Relaxed surfaces of TaIrSi (Pnma)

Miller indices refer to the conventional cell with roughly a = 6.4 Å, b = 3.8 Å, c = 7.3 Å. A slab's termination, or an adsorbate's site, needn't be the most stable one. Unless it was free, the lattice is the bulk crystal's, which may come from another functional.

A (210) slab (20 Ir, 20 Si and 20 Ta atoms), relaxed in r2SCAN:
60
Lattice="7.2752 0 0 0 9.9057 0 0 0 26.0727" pbc="T T F"
Si 6.407 2.375 7.415
Si 4.505 7.328 7.415
Ta 4.948 4.759 7.862
Ta 5.964 9.712 7.862
Ir 4.153 1.939 8.117
Ir 6.759 6.892 8.117
Ir 0.383 4.24 8.294
Ir 3.255 9.193 8.294
Si 2.673 3.74 8.622
Si 0.965 8.693 8.622
Ta 1.308 1.416 8.681
Ta 2.329 6.369 8.681
Si 4.498 0.389 9.966
Si 6.414 5.342 9.966
Ta 6.011 2.661 10.107
Ta 4.902 7.614 10.107
Ir 4.121 4.803 10.474
Ir 6.791 9.756 10.474
Ir 3.139 2.197 10.695
Ir 0.499 7.15 10.695
Ta 1.294 4.3 11.054
Ta 2.344 9.253 11.054
Si 0.888 1.662 11.293
Si 2.75 6.615 11.293
Si 4.541 3.274 12.342
Si 6.371 8.227 12.342
Ta 4.883 0.631 12.555
Ta 6.03 5.583 12.555
Ir 6.801 2.767 12.94
Ir 4.112 7.719 12.94
Ir 0.474 0.118 13.133
Ir 3.163 5.071 13.133
Ta 2.392 2.254 13.518
Ta 1.246 7.207 13.518
Si 0.904 4.563 13.73
Si 2.734 9.516 13.73
Si 6.387 1.223 14.779
Si 4.525 6.176 14.779
Ta 4.931 3.538 15.019
Ta 5.982 8.491 15.019
Ir 4.136 0.687 15.378
Ir 6.776 5.64 15.378
Ir 0.484 3.034 15.599
Ir 3.154 7.987 15.599
Ta 1.264 0.224 15.966
Ta 2.374 5.176 15.966
Si 2.777 2.495 16.107
Si 0.861 7.448 16.107
Ta 5.967 1.469 17.392
Ta 4.946 6.421 17.392
Si 6.311 4.097 17.451
Si 4.602 9.05 17.451
Ir 4.021 3.597 17.779
Ir 6.892 8.55 17.779
Ir 3.122 0.946 17.955
Ir 0.516 5.899 17.955
Ta 1.311 3.079 18.211
Ta 2.327 8.031 18.211
Si 0.868 0.51 18.657
Si 2.77 5.463 18.657

A (112) slab (20 Ir, 20 Si and 20 Ta atoms), relaxed in r2SCAN:
60
Lattice="7.4336 0 0 -3.5893 9.7623 0 0 0 25.8844" pbc="T T F"
Si -0.809 7.357 7.401
Si 2.17 4.898 7.524
Ir 0.574 9.346 7.684
Ta 4.202 6.667 8.029
Ir 1.349 2.785 8.095
Ta 6.128 1.749 8.162
Ir 4.292 3.917 8.169
Si 3.475 1.678 8.336
Ta -0.575 4.834 8.368
Si 2.848 8.883 8.414
Ta -2.06 9.488 8.49
Ir 1.42 6.86 8.553
Ir -1.121 7.202 9.896
Si 0.134 2.781 10.057
Si 4.836 5.256 10.053
Ta 2.264 4.503 10.25
Ta 0.779 9.392 10.246
Ir 7.11 0.456 10.462
Ir 2.261 1.656 10.513
Ta 4.973 2.532 10.643
Ta 3.486 7.43 10.731
Si 0.967 6.718 10.97
Ir -0.497 4.773 11.148
Si -1.802 9.138 11.13
Ir 4.348 5.005 12.317
Si 5.675 0.619 12.396
Si 2.909 3.064 12.38
Ta 0.336 2.355 12.697
Ta -1.182 7.137 12.753
Ir 1.597 8.083 12.85
Ir -3.265 9.271 13.034
Ta 3.104 0.455 13.131
Ta 1.586 5.237 13.187
Si -0.987 4.528 13.504
Si 3.681 6.973 13.488
Ir 5.007 2.587 13.568
Ir 2.419 2.819 14.736
Si 0.135 8.216 14.754
Si 0.955 0.874 14.915
Ta 5.87 0.162 15.154
Ta 4.382 5.06 15.241
Ir -0.339 5.936 15.371
Ir 2.245 7.136 15.422
Ta -0.341 3.089 15.635
Ta -2.446 7.962 15.638
Si 4.52 2.336 15.832
Si 1.788 4.811 15.827
Ir 3.043 0.39 15.989
Ir 0.502 0.732 17.331
Ta 0.393 7.867 17.394
Ta 2.497 2.758 17.516
Si -1.552 5.914 17.549
Si 2.919 8.472 17.471
Ir 5.064 3.675 17.715
Ta 3.228 5.843 17.722
Ir 0.573 4.807 17.789
Ta 5.154 0.925 17.855
Ir -2.241 8.008 18.2
Si -0.248 2.694 18.36
Si 2.731 0.235 18.483

A (111) slab (16 Ir, 16 Si and 16 Ta atoms), relaxed in r2SCAN:
48
Lattice="7.4336 0 0 1.9221 7.9701 0 0 0 26.4595" pbc="T T F"
Si 7.7 2.167 7.738
Si 8.231 6.186 7.668
Ta 2.213 4.06 7.862
Ir 6.844 4.296 8.321
Ir 2.417 1.354 8.613
Ta 5.011 2.21 8.64
Ir 6.957 0.194 8.839
Ir 4.31 4.915 9.19
Ta 6.143 7.073 9.17
Si 3.562 7.169 9.503
Si 2.917 3.125 10.08
Ta 1.531 5.413 10.149
Ta 7.781 2.552 10.445
Si 6.428 4.82 10.577
Si 5.657 0.75 10.723
Ir 5.008 3.012 11.245
Ta 3.055 0.741 11.385
Ir 2.277 7.887 11.544
Ta 4.332 5.83 11.915
Ir 7.129 6.714 11.886
Ir 2.428 3.637 12.31
Si 1.802 5.887 12.83
Si 0.994 1.764 12.909
Ta 7.11 4.092 13.066
Ta 5.835 1.22 13.393
Si 4.517 3.548 13.551
Si 5.632 7.395 13.629
Ir 3.084 1.675 14.15
Ta 3.102 7.452 14.545
Ir 7.738 6.568 14.574
Ir 5.157 5.395 14.916
Ta 2.457 4.571 15.075
Ir 7.938 2.3 15.215
Si 7.288 4.562 15.736
Si 6.517 0.491 15.883
Ta 5.164 2.76 16.014
Ta 5.903 7.869 16.311
Si 2.595 2.187 16.38
Si 3.871 6.113 16.957
Ir 1.202 0.396 17.269
Ta 8.724 6.209 17.289
Ir 5.988 5.118 17.621
Ta 7.935 3.101 17.82
Ir 3.095 3.957 17.846
Ir 6.101 1.016 18.139
Ta 3.298 1.251 18.598
Si 5.245 3.145 18.721
Si 6.636 7.095 18.791

A (012) slab (16 Ir, 16 Si and 16 Ta atoms), relaxed in r2SCAN:
48
Lattice="6.4008 0 0 0 10.492 0 0 0 24.6989" pbc="T T F"
Si 1.798 6.538 7.659
Ir 2.325 8.925 7.717
Si 4.696 9.168 7.71
Ta 3.296 1.056 7.901
Ir 4.21 6.856 8.165
Ta 3.017 4.257 8.269
Ir 1.062 2.504 8.715
Ta 6.28 5.157 8.822
Si 5.064 2.782 8.854
Si 1.28 0.093 8.974
Ta 0.193 8.087 9.239
Ir 5.404 0.404 9.292
Ir 2.29 6.237 10.117
Ta 3.315 8.952 10.139
Si 4.668 6.518 10.412
Si 1.675 3.939 10.485
Ta 3.027 1.496 10.625
Ir 4.122 4.16 10.729
Ir 0.929 10.178 11.319
Ta 6.209 2.358 11.386
Si 1.462 7.859 11.671
Si 4.922 10.479 11.656
Ta 0.123 5.473 11.92
Ir 5.443 8.162 11.941
Ir 2.242 3.49 12.758
Ta 3.323 6.18 12.779
Si 1.722 1.174 13.043
Si 4.663 3.793 13.028
Ta 3.008 9.294 13.313
Ir 4.13 1.474 13.38
Ir 0.922 7.492 13.97
Ta 6.228 10.157 14.074
Si 4.876 7.713 14.214
Si 1.468 5.134 14.286
Ta 0.115 2.7 14.56
Ir 5.49 5.416 14.582
Ir 2.204 0.756 15.406
Ta 3.393 3.566 15.46
Si 4.48 1.067 15.725
Si 1.863 8.87 15.845
Ta 3.079 6.496 15.877
Ir 4.262 9.149 15.984
Ta 6.217 7.395 16.43
Ir 1.009 4.796 16.534
Ta 0.095 0.104 16.798
Si 1.496 2.484 16.989
Ir 5.526 2.728 16.982
Si 4.998 5.115 17.039
